Relaxed structures from a DFT study of these cases:
- the reaction O-H* + Ru(tmm)(CO)3 → O-Ru(CO)3(tmm·H)* (Ru(tmm)(CO)3 = tricarbonyl(trimethylenemethane)ruthenium) at a full inhibitor layer of trimethoxy(propyl)silane (bound by Si(nPr)(OMe)3 + H* → SiC5H13O2* + CH4O; 2.8 per nm²), less one molecule per cell, on amorphous SiO2 with 4.1 OH per nm²
- the reaction Ru(tmm)(CO)3 → Ru(tmm)(CO)2* + CO (Ru(tmm)(CO)3 = tricarbonyl(trimethylenemethane)ruthenium) at a full inhibitor layer of trimethoxy(propyl)silane (bound by Si(nPr)(OMe)3 + H* → SiC5H13O2* + CH4O; 2.8 per nm²), less one molecule per cell, on amorphous SiO2 with 4.1 OH per nm²
- tricarbonyl(trimethylenemethane)ruthenium adsorbed on a full inhibitor layer of trimethoxy(propyl)silane (bound by Si(nPr)(OMe)3 + H* → SiC5H13O2* + CH4O; 2.8 per nm²), less one molecule per cell, on amorphous SiO2 with 4.1 OH per nm²
- the reaction [C5H13O2Si]* + Ru(tmm)(CO)3 → [C5H13O2Si]Ru(tmm)(CO)2* + CO (Ru(tmm)(CO)3 = tricarbonyl(trimethylenemethane)ruthenium) at a full inhibitor layer of trimethoxy(propyl)silane (bound by Si(nPr)(OMe)3 + H* → SiC5H13O2* + CH4O; 2.8 per nm²), less one molecule per cell, on amorphous SiO2 with 4.1 OH per nm²
- the reaction [C5H13O2Si]* + Ru(tmm)(CO)3 → [C5H13O2Si]Ru(tmm)(CO)2* + CO (Ru(tmm)(CO)3 = tricarbonyl(trimethylenemethane)ruthenium) at a full inhibitor layer of trimethoxy(propyl)silane (bound by Si(nPr)(OMe)3 + H* → SiC5H13O2* + CH4O; 2.8 per nm²) on amorphous SiO2 with 4.1 OH per nm²
- tricarbonyl(trimethylenemethane)ruthenium adsorbed on a full inhibitor layer of trimethoxy(propyl)silane (bound by Si(nPr)(OMe)3 + H* → SiC5H13O2* + CH4O; 2.8 per nm²) on amorphous SiO2 with 4.1 OH per nm²
- the reaction Ru(tmm)(CO)3 → Ru(tmm)(CO)2* + CO (Ru(tmm)(CO)3 = tricarbonyl(trimethylenemethane)ruthenium) at a full inhibitor layer of trimethoxy(propyl)silane (bound by Si(nPr)(OMe)3 + H* → SiC5H13O2* + CH4O; 2.8 per nm²) on amorphous SiO2 with 4.1 OH per nm²
- the reaction O-H* + Ru(tmm)(CO)3 → O-Ru(CO)3(tmm·H)* (Ru(tmm)(CO)3 = tricarbonyl(trimethylenemethane)ruthenium) at a full inhibitor layer of trimethoxy(propyl)silane (bound by Si(nPr)(OMe)3 + H* → SiC5H13O2* + CH4O; 2.8 per nm²) on amorphous SiO2 with 4.1 OH per nm²

They can include metastable forms and reference structures, such as a clean host or a free molecule. Learned potentials proposed many of the starting structures, and made any amorphous part.

A slab (C27H66O71RuSi33), relaxed in r2SCAN+rVV10 with the first 34 atoms held:
198
Lattice="12.0481 0 0 -0.1842 12.0409 0 0 0 32.5" pbc="T T F"
H 6.495 8.504 6
H 1.397 2.37 6.221
H 5.891 4.253 6.189
H 11.44 11.547 6.236
O 0.269 11.591 6.618
O 0.771 2.226 6.933
O 8.161 3.645 7.092
H 10.633 4.226 7.212
Si 6.606 3.958 7.436
Si 6.571 8.685 7.449
Si 0.771 0.764 7.654
O 7.192 10.182 7.744
H 2.94 4.14 7.884
Si 9.444 3.98 8.027
O 5.941 2.668 8.148
O 7.549 7.546 8.092
O 5.076 8.57 8.086
O 2.237 0.405 8.21
O 6.488 5.182 8.481
O 9.145 0.083 8.704
O 11.695 0.874 8.784
O 9.067 5.368 8.81
O 3.884 10.753 8.875
O 9.703 2.679 8.951
Si 7.654 6.183 8.968
Si 7.948 10.878 9.001
Si 3.326 0.06 9.347
Si 10.2 1.178 9.301
Si 4.285 9.267 9.312
O 8.806 9.659 9.647
O 2.968 8.441 9.835
O 6.863 11.426 10.101
O 5.329 9.28 10.562
O 2.308 11.819 10.685
Si 3.014 4.305 9.327
O 3.035 5.899 9.467
O 4.47 1.161 9.66
Si 5.357 2.513 9.657
O 4.37 3.737 9.993
O 1.786 3.62 10.136
O 7.318 6.465 10.518
Si 2.853 7.025 10.579
O 6.541 2.625 10.761
O 10.353 1.103 10.907
Si 9.191 9.484 11.22
O 1.403 6.778 11.272
O 10.654 10.071 11.496
O 11.737 3.289 11.569
O 4.124 7.045 11.602
O 9.039 3.185 11.743
Si 1.308 3.334 11.659
O 9.027 7.969 11.733
Si 7.107 11.488 11.718
Si 10.449 2.376 11.91
Si 4.992 8.399 11.922
Si 7.599 2.451 11.971
Si 7.696 7.065 11.967
Si 1.985 0.314 12.114
O 7.942 0.875 12.051
O 8.158 10.348 12.103
O 1.981 1.947 12.195
O 0.292 11.88 12.346
O 6.421 7.936 12.522
O 1.741 4.582 12.635
Si 1.185 6.119 12.746
Si 11.378 10.679 12.807
O 5.888 11.294 12.771
O 4.019 9.277 12.873
O 8.038 5.908 13.016
O 2.723 11.633 13.23
O 0.198 9.418 13.334
O 10.687 1.908 13.435
O 7.04 2.837 13.435
O 11.741 6.061 13.383
O 1.922 7.227 13.697
Si 3.34 10.305 13.924
O 10.332 11.348 13.867
H 10.058 3.914 14.349
Si 1.107 8.518 14.322
H 5.328 4.857 14.427
Si 5.893 11.374 14.415
Si 10.22 0.784 14.514
H 4.417 3.332 14.502
Si 8.568 5.626 14.531
O 9.18 4.127 14.674
O 8.674 1.122 14.849
Si 7.302 1.996 14.82
H 3.579 4.87 14.773
H 4.369 7.67 14.837
O 2.263 9.512 14.841
O 6.133 0.867 14.859
C 4.515 4.333 14.934
Si 11.322 6.478 14.929
O 9.735 6.721 14.873
O 4.469 10.812 14.942
H 1.23 2.4 15.002
O 7.014 10.455 15.125
H 2.527 1.203 15.276
H 9.666 9.283 15.346
O 0.074 7.839 15.367
O 7.371 5.719 15.589
C 1.965 2.028 15.725
H 6.963 6.608 15.714
O 11.049 0.975 15.868
O 11.762 5.28 15.917
C 4.739 7.68 15.863
O 6.128 8.012 15.873
H 2.659 2.833 15.963
O 7.067 2.911 16.106
O 4.751 4.28 16.337
H 4.621 6.683 16.284
H 4.154 8.394 16.446
Si 6.833 9.408 16.387
C 9.549 9.456 16.415
H 9.627 10.527 16.609
O 0.333 11.092 16.634
O 1.337 1.626 16.934
O 8.303 8.945 16.879
H 10.343 8.934 16.946
Si 0.087 0.587 17.024
H 2.264 6.6 16.981
H 4.697 1.229 17.118
Si 5.865 3.377 17.12
H 9.435 2.775 17.259
H 0.918 9.251 17.301
H 2.194 10.486 17.334
H 9.061 4.497 17.374
C 1.13 10.299 17.506
H 4.829 10.336 17.485
Si 11.75 5.198 17.569
H 8.981 0.155 17.719
H 1.815 4.136 17.665
C 5.855 10.109 17.795
C 5.102 1.882 17.902
C 9.55 3.662 17.881
O 10.961 6.587 17.947
C 2.365 6.208 18.002
H 5.801 6.176 17.967
O 10.937 3.904 18.109
H 3.399 5.862 18.09
H 7.558 5.998 18.095
H 6.293 11.074 18.071
C 1.426 5.013 18.194
H 5.902 1.302 18.382
H 3.183 2.716 18.414
O 6.465 4.251 18.357
C 6.601 5.654 18.494
H 0.902 10.497 18.559
H 5.338 8.236 18.742
C 9.07 0.058 18.806
C 11.541 0.696 18.772
H 9.058 3.496 18.842
H 2.785 8.173 18.838
C 4.013 2.221 18.924
H 10.54 10.724 18.87
H 3.087 0.266 18.959
H 11.211 1.722 18.957
C 2.12 7.322 19.011
H 9.514 7.585 18.981
H 1.092 7.686 18.955
C 5.848 9.168 19.008
H 8.172 11.341 19.136
H 8.773 1.015 19.241
C 10.311 6.866 19.177
C 10.299 11.728 19.236
H 1.399 4.721 19.251
H 6.876 8.885 19.259
H 0.407 0.585 19.37
H 4.405 2.941 19.647
H 6.536 5.904 19.554
H 9.875 5.961 19.613
C 3.485 1.002 19.663
H 11.015 7.296 19.897
H 6.863 2.733 20.048
H 2.299 6.965 20.027
H 4.138 10.053 20.008
H 4.279 0.517 20.237
C 5.171 9.773 20.23
H 10.321 11.662 20.329
H 2.687 1.27 20.36
H 5.692 10.679 20.553
H 8.025 4.676 20.936
C 6.964 2.248 21.011
O 4.336 5.348 21.033
H 6.696 1.199 21.064
H 5.158 9.074 21.068
C 4.994 4.641 21.648
C 7.92 2.761 21.94
C 8.094 4.18 21.896
H 8.721 4.655 22.641
Ru 6.11 3.48 22.678
C 4.734 2.242 23.16
C 7.86 2.195 23.252
H 7.614 1.146 23.356
O 3.934 1.468 23.423
H 8.477 2.62 24.034
C 6.072 4.526 24.279
O 6.092 5.146 25.24

A slab (C27H66O71RuSi33), relaxed in r2SCAN+rVV10 with the first 34 atoms held:
198
Lattice="12.0481 0 0 -0.1842 12.0409 0 0 0 32.5" pbc="T T F"
H 6.495 8.504 6
H 1.397 2.37 6.221
H 5.891 4.253 6.189
H 11.44 11.547 6.236
O 0.269 11.591 6.618
O 0.771 2.226 6.933
O 8.161 3.645 7.092
H 10.633 4.226 7.212
Si 6.606 3.958 7.436
Si 6.571 8.685 7.449
Si 0.771 0.764 7.654
O 7.192 10.182 7.744
H 2.94 4.14 7.884
Si 9.444 3.98 8.027
O 5.941 2.668 8.148
O 7.549 7.546 8.092
O 5.076 8.57 8.086
O 2.237 0.405 8.21
O 6.488 5.182 8.481
O 9.145 0.083 8.704
O 11.695 0.874 8.784
O 9.067 5.368 8.81
O 3.884 10.753 8.875
O 9.703 2.679 8.951
Si 7.654 6.183 8.968
Si 7.948 10.878 9.001
Si 3.326 0.06 9.347
Si 10.2 1.178 9.301
Si 4.285 9.267 9.312
O 8.806 9.659 9.647
O 2.968 8.441 9.835
O 6.863 11.426 10.101
O 5.329 9.28 10.562
O 2.308 11.819 10.685
Si 3.014 4.306 9.326
O 3.036 5.9 9.467
O 4.47 1.161 9.659
Si 5.356 2.514 9.657
O 4.37 3.737 9.993
O 1.785 3.622 10.135
O 7.321 6.462 10.521
Si 2.853 7.025 10.58
O 6.54 2.625 10.761
O 10.353 1.104 10.906
Si 9.191 9.483 11.22
O 1.402 6.777 11.272
O 10.656 10.069 11.494
O 11.737 3.292 11.566
O 4.123 7.045 11.603
O 9.037 3.189 11.739
Si 1.308 3.336 11.657
O 9.025 7.968 11.735
Si 7.109 11.489 11.717
Si 10.448 2.38 11.906
Si 4.989 8.4 11.922
Si 7.599 2.452 11.97
Si 7.693 7.065 11.971
Si 1.986 0.316 12.114
O 7.942 0.876 12.051
O 8.16 10.35 12.102
O 1.981 1.948 12.192
O 0.292 11.882 12.344
O 6.418 7.94 12.522
O 1.741 4.583 12.635
Si 1.185 6.12 12.747
Si 11.378 10.681 12.803
O 5.889 11.293 12.768
O 4.017 9.28 12.871
O 8.026 5.914 13.032
O 2.723 11.637 13.233
O 0.201 9.423 13.333
O 10.683 1.915 13.431
O 7.041 2.839 13.434
O 11.743 6.061 13.387
O 1.923 7.229 13.696
Si 3.341 10.308 13.925
O 10.329 11.352 13.858
H 10.041 3.917 14.33
Si 1.109 8.521 14.321
H 5.365 4.877 14.419
Si 5.896 11.373 14.413
Si 10.219 0.788 14.507
H 4.416 3.374 14.491
Si 8.566 5.637 14.545
O 9.178 4.138 14.687
O 8.675 1.125 14.85
Si 7.3 1.996 14.819
H 3.616 4.934 14.755
O 2.266 9.513 14.842
O 6.134 0.866 14.856
H 1.147 2.391 14.932
C 4.537 4.374 14.922
Si 11.32 6.485 14.931
O 9.735 6.735 14.868
H 4.391 7.705 14.864
O 4.474 10.809 14.942
O 7.022 10.456 15.118
H 2.557 1.332 15.209
H 9.691 9.302 15.345
O 0.077 7.844 15.366
O 7.386 5.732 15.622
C 1.922 2.106 15.652
H 6.979 6.62 15.756
O 11.056 0.978 15.855
H 2.536 2.98 15.867
O 11.752 5.292 15.926
C 4.753 7.706 15.892
O 6.144 8.024 15.917
O 7.059 2.911 16.104
O 4.764 4.316 16.326
H 4.625 6.706 16.305
Si 6.858 9.428 16.397
C 9.576 9.475 16.414
H 4.169 8.421 16.475
H 9.655 10.546 16.608
O 0.364 11.112 16.62
O 1.351 1.662 16.873
O 8.33 8.965 16.879
H 10.369 8.952 16.945
Si 0.114 0.609 16.996
H 2.24 6.563 16.951
H 4.586 1.288 17.068
Si 5.853 3.382 17.109
H 9.369 2.82 17.314
H 0.897 9.265 17.316
H 2.207 10.465 17.331
H 9.022 4.548 17.417
C 1.138 10.311 17.505
H 4.86 10.343 17.514
Si 11.728 5.218 17.578
H 9.028 0.185 17.686
H 1.758 4.104 17.696
C 5.899 10.155 17.805
C 5.043 1.896 17.859
C 9.509 3.713 17.923
H 3.393 5.795 18.016
H 5.737 6.141 18.034
C 2.367 6.171 17.969
O 10.964 6.62 17.952
H 6.317 11.141 18.033
O 10.902 3.935 18.12
C 1.4 5.006 18.203
H 7.492 6.02 18.235
H 5.828 1.265 18.298
O 6.461 4.224 18.36
H 3.203 2.843 18.451
C 6.532 5.62 18.572
H 0.915 10.532 18.554
C 11.577 0.74 18.742
C 9.106 0.099 18.775
H 2.918 0.388 18.842
H 2.867 8.132 18.773
H 5.505 8.288 18.821
H 11.247 1.769 18.908
C 3.998 2.257 18.918
H 9.035 3.565 18.896
H 10.576 10.769 18.878
C 2.192 7.297 18.98
H 9.537 7.648 18.986
H 1.171 7.682 18.971
C 5.952 9.261 19.052
H 8.21 11.381 19.106
H 8.797 1.058 19.197
C 10.321 6.914 19.183
C 10.333 11.781 19.22
H 0.438 0.642 19.348
H 1.369 4.744 19.267
H 6.996 9.059 19.312
C 3.381 1.038 19.588
H 6.415 5.811 19.642
H 9.868 6.019 19.621
H 4.453 2.902 19.677
H 11.033 7.334 19.9
H 2.406 6.941 19.992
H 4.182 10.053 20.027
H 4.138 0.452 20.115
C 5.236 9.869 20.25
H 2.615 1.324 20.313
H 7.105 2.755 20.313
H 10.353 11.736 20.314
H 6.293 1.126 20.539
H 5.689 10.827 20.521
C 6.746 1.995 20.998
H 5.292 9.217 21.124
O 10.645 2.667 21.39
C 9.725 2.192 21.876
O 8.329 10.58 21.924
C 8.219 11.685 22.209
C 6.302 2.386 22.299
H 7.456 4.222 22.27
H 5.479 0.431 22.747
Ru 8.137 1.478 22.674
C 7.064 3.435 22.903
C 5.957 1.306 23.17
H 6.86 3.706 23.931
H 5.724 1.522 24.206
C 8.807 1.358 24.463
O 9.173 1.316 25.546

A slab (C27H66O71RuSi33), relaxed in r2SCAN+rVV10 with the first 34 atoms held:
198
Lattice="12.0481 0 0 -0.1842 12.0409 0 0 0 32.5" pbc="T T F"
H 6.495 8.504 6
H 1.397 2.37 6.221
H 5.891 4.253 6.189
H 11.44 11.547 6.236
O 0.269 11.591 6.618
O 0.771 2.226 6.933
O 8.161 3.645 7.092
H 10.633 4.226 7.212
Si 6.606 3.958 7.436
Si 6.571 8.685 7.449
Si 0.771 0.764 7.654
O 7.192 10.182 7.744
H 2.94 4.14 7.884
Si 9.444 3.98 8.027
O 5.941 2.668 8.148
O 7.549 7.546 8.092
O 5.076 8.57 8.086
O 2.237 0.405 8.21
O 6.488 5.182 8.481
O 9.145 0.083 8.704
O 11.695 0.874 8.784
O 9.067 5.368 8.81
O 3.884 10.753 8.875
O 9.703 2.679 8.951
Si 7.654 6.183 8.968
Si 7.948 10.878 9.001
Si 3.326 0.06 9.347
Si 10.2 1.178 9.301
Si 4.285 9.267 9.312
O 8.806 9.659 9.647
O 2.968 8.441 9.835
O 6.863 11.426 10.101
O 5.329 9.28 10.562
O 2.308 11.819 10.685
Si 3.02 4.301 9.326
O 3.056 5.897 9.454
O 4.472 1.158 9.66
Si 5.362 2.509 9.661
O 4.375 3.733 9.995
O 1.792 3.624 10.143
O 7.299 6.47 10.511
Si 2.867 7.02 10.566
O 6.535 2.614 10.78
O 10.349 1.106 10.906
O 1.416 6.77 11.249
Si 9.183 9.47 11.22
O 10.652 10.044 11.491
O 11.733 3.288 11.565
O 4.131 7.042 11.596
O 9.033 3.174 11.745
Si 1.301 3.33 11.66
O 9.013 7.954 11.735
Si 7.104 11.481 11.718
Si 10.447 2.376 11.923
Si 4.989 8.399 11.923
Si 7.601 2.442 11.986
Si 7.675 7.058 11.962
Si 1.981 0.307 12.114
O 7.937 0.863 12.07
O 8.154 10.339 12.102
O 1.971 1.94 12.199
O 0.292 11.857 12.338
O 6.416 7.944 12.528
O 1.731 4.579 12.641
Si 1.187 6.12 12.72
Si 11.382 10.654 12.795
O 5.879 11.286 12.768
O 4.017 9.266 12.886
O 7.976 5.878 13
O 2.719 11.623 13.231
O 11.724 6.108 13.304
O 0.212 9.397 13.317
O 10.716 1.855 13.42
O 7.059 2.823 13.464
O 1.931 7.21 13.689
Si 3.336 10.298 13.931
O 10.338 11.306 13.866
Si 1.114 8.5 14.311
Si 5.896 11.349 14.413
Si 10.249 0.753 14.503
H 5.312 4.945 14.488
Si 8.545 5.642 14.504
H 4.457 3.391 14.597
O 9.239 4.169 14.557
Si 7.334 1.97 14.839
Si 11.272 6.498 14.837
O 9.694 6.774 14.794
O 2.259 9.5 14.848
O 6.173 0.834 14.885
O 8.714 1.109 14.875
H 3.58 4.9 14.911
O 4.466 10.81 14.949
H 1.268 2.255 14.995
C 4.541 4.394 15.03
H 10.04 4.093 15.09
H 4.23 7.643 15.08
O 7.009 10.395 15.088
H 2.655 1.168 15.274
O 0.071 7.807 15.341
H 9.801 9.328 15.346
O 7.377 5.732 15.597
C 2.02 1.937 15.724
H 6.933 6.598 15.738
O 11.105 0.924 15.849
O 11.627 5.251 15.817
H 2.642 2.795 15.981
O 6.051 8.005 15.981
O 7.115 2.886 16.133
C 4.651 7.748 16.081
O 4.845 4.347 16.419
Si 6.878 9.371 16.371
C 9.561 9.464 16.398
H 4.507 6.809 16.62
H 4.133 8.557 16.601
H 9.489 10.534 16.607
O 8.347 8.79 16.719
O 0.274 10.963 16.686
O 1.415 1.466 16.919
Si 0.116 0.494 17.012
H 10.357 9.031 17.001
H 4.703 1.266 17.089
Si 5.93 3.377 17.161
H 9.72 2.728 17.343
H 9.223 4.426 17.441
H 2.124 4.655 17.401
H 1.883 6.387 17.392
H 0.775 9.112 17.402
H 2.098 10.302 17.429
Si 11.81 5.312 17.463
C 1.025 10.158 17.587
H 5.105 10.568 17.603
O 10.959 6.653 17.845
C 6.106 10.189 17.844
C 5.088 1.9 17.898
C 9.785 3.637 17.946
C 1.551 5.457 17.878
O 11.159 3.986 18.137
H 7.754 5.875 18.088
H 6.01 6.165 18.107
H 6.701 11.077 18.095
H 9.419 0.224 18.317
H 3.155 2.76 18.324
H 5.842 1.29 18.413
O 6.576 4.191 18.418
C 6.815 5.583 18.56
H 0.788 10.391 18.631
C 11.491 0.686 18.723
H 5.516 8.326 18.774
H 10.176 10.885 18.838
H 3.014 0.31 18.853
H 11.356 1.755 18.91
C 3.957 2.255 18.869
H 9.324 3.457 18.919
H 9.467 7.608 18.854
C 10.019 11.954 19.019
H 4.011 5.268 19.128
C 10.346 6.999 19.077
C 6.047 9.243 19.051
H 3.493 6.952 19.234
H 7.063 8.929 19.312
H 0.228 0.376 19.423
C 1.877 5.518 19.375
C 3.386 1.037 19.58
H 4.322 2.968 19.615
H 6.861 5.813 19.627
C 3.317 5.946 19.628
H 10.036 6.112 19.634
H 11.035 7.581 19.696
H 1.695 4.535 19.821
H 1.198 6.212 19.883
H 4.331 10.126 20.036
H 4.151 0.548 20.188
H 2.556 1.31 20.238
H 6.911 2.526 20.219
C 5.365 9.859 20.264
C 9.717 0.119 20.447
H 9.495 1.172 20.636
H 5.876 10.774 20.575
H 3.557 5.956 20.694
H 8.627 11.583 20.652
H 6.836 0.901 21.09
C 6.672 1.971 21.119
H 5.358 9.172 21.113
H 5.839 4.486 21.181
H 10.293 11.85 21.167
O 9.555 4.644 21.623
C 5.66 2.487 21.987
C 5.625 3.913 22.075
C 8.764 4.01 22.157
H 4.965 4.377 22.798
Ru 7.427 2.934 22.989
H 5.641 0.718 23.24
C 5.508 1.793 23.226
C 8.595 1.523 23.538
O 9.262 0.649 23.853
H 4.842 2.201 23.976
C 7.377 3.862 24.663
O 7.301 4.423 25.658

A slab (C20H60O68Si33), relaxed in r2SCAN+rVV10 with the first 34 atoms held:
181
Lattice="12.0481 0 0 -0.1842 12.0409 0 0 0 30" pbc="T T F"
H 6.495 8.504 6
H 1.397 2.37 6.221
H 5.891 4.253 6.189
H 11.44 11.547 6.235
O 0.269 11.591 6.618
O 0.771 2.226 6.933
O 8.161 3.645 7.092
H 10.633 4.226 7.212
Si 6.606 3.958 7.436
Si 6.571 8.685 7.449
Si 0.771 0.764 7.654
O 7.192 10.182 7.744
H 2.94 4.14 7.884
Si 9.444 3.98 8.027
O 5.941 2.668 8.148
O 7.549 7.546 8.092
O 5.076 8.57 8.086
O 2.237 0.405 8.21
O 6.488 5.182 8.481
O 9.145 0.083 8.704
O 11.695 0.874 8.784
O 9.067 5.368 8.81
O 3.884 10.753 8.875
O 9.703 2.679 8.951
Si 7.654 6.183 8.968
Si 7.948 10.878 9.001
Si 3.326 0.06 9.346
Si 10.2 1.178 9.301
Si 4.285 9.267 9.312
O 8.806 9.659 9.647
O 2.968 8.441 9.835
O 6.863 11.426 10.101
O 5.329 9.28 10.562
O 2.308 11.819 10.685
Si 3.019 4.306 9.329
O 3.045 5.901 9.472
O 4.472 1.16 9.66
Si 5.361 2.511 9.66
O 4.375 3.736 9.994
O 1.791 3.627 10.144
O 7.318 6.463 10.519
Si 2.859 7.027 10.584
O 6.543 2.619 10.772
O 10.354 1.097 10.906
Si 9.199 9.478 11.214
O 1.41 6.779 11.279
O 10.671 10.056 11.465
O 11.739 3.286 11.569
O 4.126 7.052 11.609
Si 1.31 3.336 11.664
O 9.032 7.964 11.728
Si 7.114 11.482 11.718
O 9.045 3.178 11.755
Si 10.456 2.366 11.911
Si 4.992 8.407 11.93
Si 7.604 2.443 11.982
Si 7.696 7.067 11.966
Si 1.994 0.314 12.117
O 7.949 0.868 12.058
O 8.171 10.346 12.098
O 1.984 1.948 12.197
O 0.3 11.878 12.343
O 6.426 7.944 12.519
O 1.733 4.583 12.649
Si 1.183 6.125 12.752
Si 11.39 10.665 12.776
O 5.899 11.288 12.775
O 4.025 9.277 12.895
O 8.034 5.912 13.02
O 2.755 11.636 13.21
O 0.222 9.415 13.303
O 10.701 1.893 13.433
O 11.732 6.074 13.373
O 7.058 2.821 13.455
O 1.918 7.227 13.713
O 10.319 11.316 13.822
Si 3.343 10.318 13.94
H 10.016 3.911 14.251
Si 1.107 8.53 14.323
Si 5.911 11.356 14.42
Si 10.249 0.748 14.497
Si 8.56 5.632 14.536
H 4.55 3.344 14.59
H 5.173 5.002 14.602
O 9.188 4.139 14.681
H 3.17 1.66 14.844
Si 7.339 1.981 14.838
O 6.177 0.845 14.879
O 8.723 1.122 14.881
Si 11.311 6.499 14.915
O 9.724 6.73 14.879
H 4.25 7.641 14.882
O 2.257 9.525 14.851
H 3.459 4.686 14.983
O 4.484 10.811 14.954
H 1.65 2.53 15.141
C 4.48 4.314 15.09
O 7.032 10.422 15.111
O 0.051 7.865 15.353
C 2.359 1.804 15.557
O 7.363 5.707 15.597
H 6.931 6.586 15.703
H 9.778 9.751 15.699
O 1.749 0.54 15.773
O 11.139 0.853 15.829
O 6.06 7.992 15.811
O 11.778 5.316 15.911
C 4.671 7.686 15.887
O 7.103 2.896 16.126
Si 6.848 9.334 16.335
H 4.56 6.709 16.356
H 2.779 2.204 16.484
O 4.77 4.215 16.479
H 4.127 8.434 16.467
Si 0.392 0.289 16.643
O 8.292 8.727 16.729
C 9.51 9.469 16.716
O 0.056 10.707 16.738
H 9.559 2.858 17.115
H 10.292 8.83 17.118
Si 5.95 3.343 17.199
H 2.212 6.843 17.178
H 4.893 1.128 17.282
H 9.432 10.373 17.33
H 1.966 4.261 17.444
H 9.118 4.539 17.428
H 1.913 10.057 17.426
Si 11.821 5.224 17.555
H 0.562 8.908 17.558
H 5.019 10.47 17.557
C 0.846 9.956 17.653
C 9.634 3.668 17.838
C 6.001 10.059 17.817
C 5.282 1.828 18.031
H 5.794 6.109 18.039
O 11.094 6.62 18.011
O 11.01 3.938 18.111
C 1.523 5.01 18.112
H 3.442 5.977 18.073
C 2.391 6.276 18.1
H 0.539 2.152 18.202
H 7.556 6.042 18.158
H 6.597 10.916 18.157
C 0.423 1.069 18.314
O 6.584 4.227 18.405
H 6.135 1.319 18.501
H 10.326 1.094 18.558
H 3.326 2.539 18.616
C 6.626 5.631 18.559
H 5.238 8.204 18.626
H 0.669 10.279 18.685
H 9.145 3.379 18.77
H 1.307 0.718 18.857
H 9.427 7.362 18.933
C 5.875 9.033 18.953
C 11.204 0.791 19.135
C 4.218 2.121 19.094
H 1.533 4.559 19.111
H 3.5 0.081 19.231
C 10.34 6.823 19.196
H 6.858 8.592 19.153
C 2.155 7.172 19.308
H 2.765 8.078 19.257
H 10.914 11.754 19.3
H 1.11 7.478 19.38
H 6.556 5.861 19.624
H 10.07 5.874 19.671
H 4.585 2.896 19.774
C 3.84 0.883 19.894
H 10.912 7.423 19.909
H 4.304 10.019 20.076
H 2.415 6.649 20.231
C 5.306 9.617 20.238
H 11.277 2.598 20.315
H 4.703 0.502 20.444
C 11.207 1.52 20.474
H 3.044 1.088 20.613
H 5.931 10.435 20.604
H 10.299 1.315 21.045
H 5.242 8.863 21.025
H 0.014 1.213 21.082
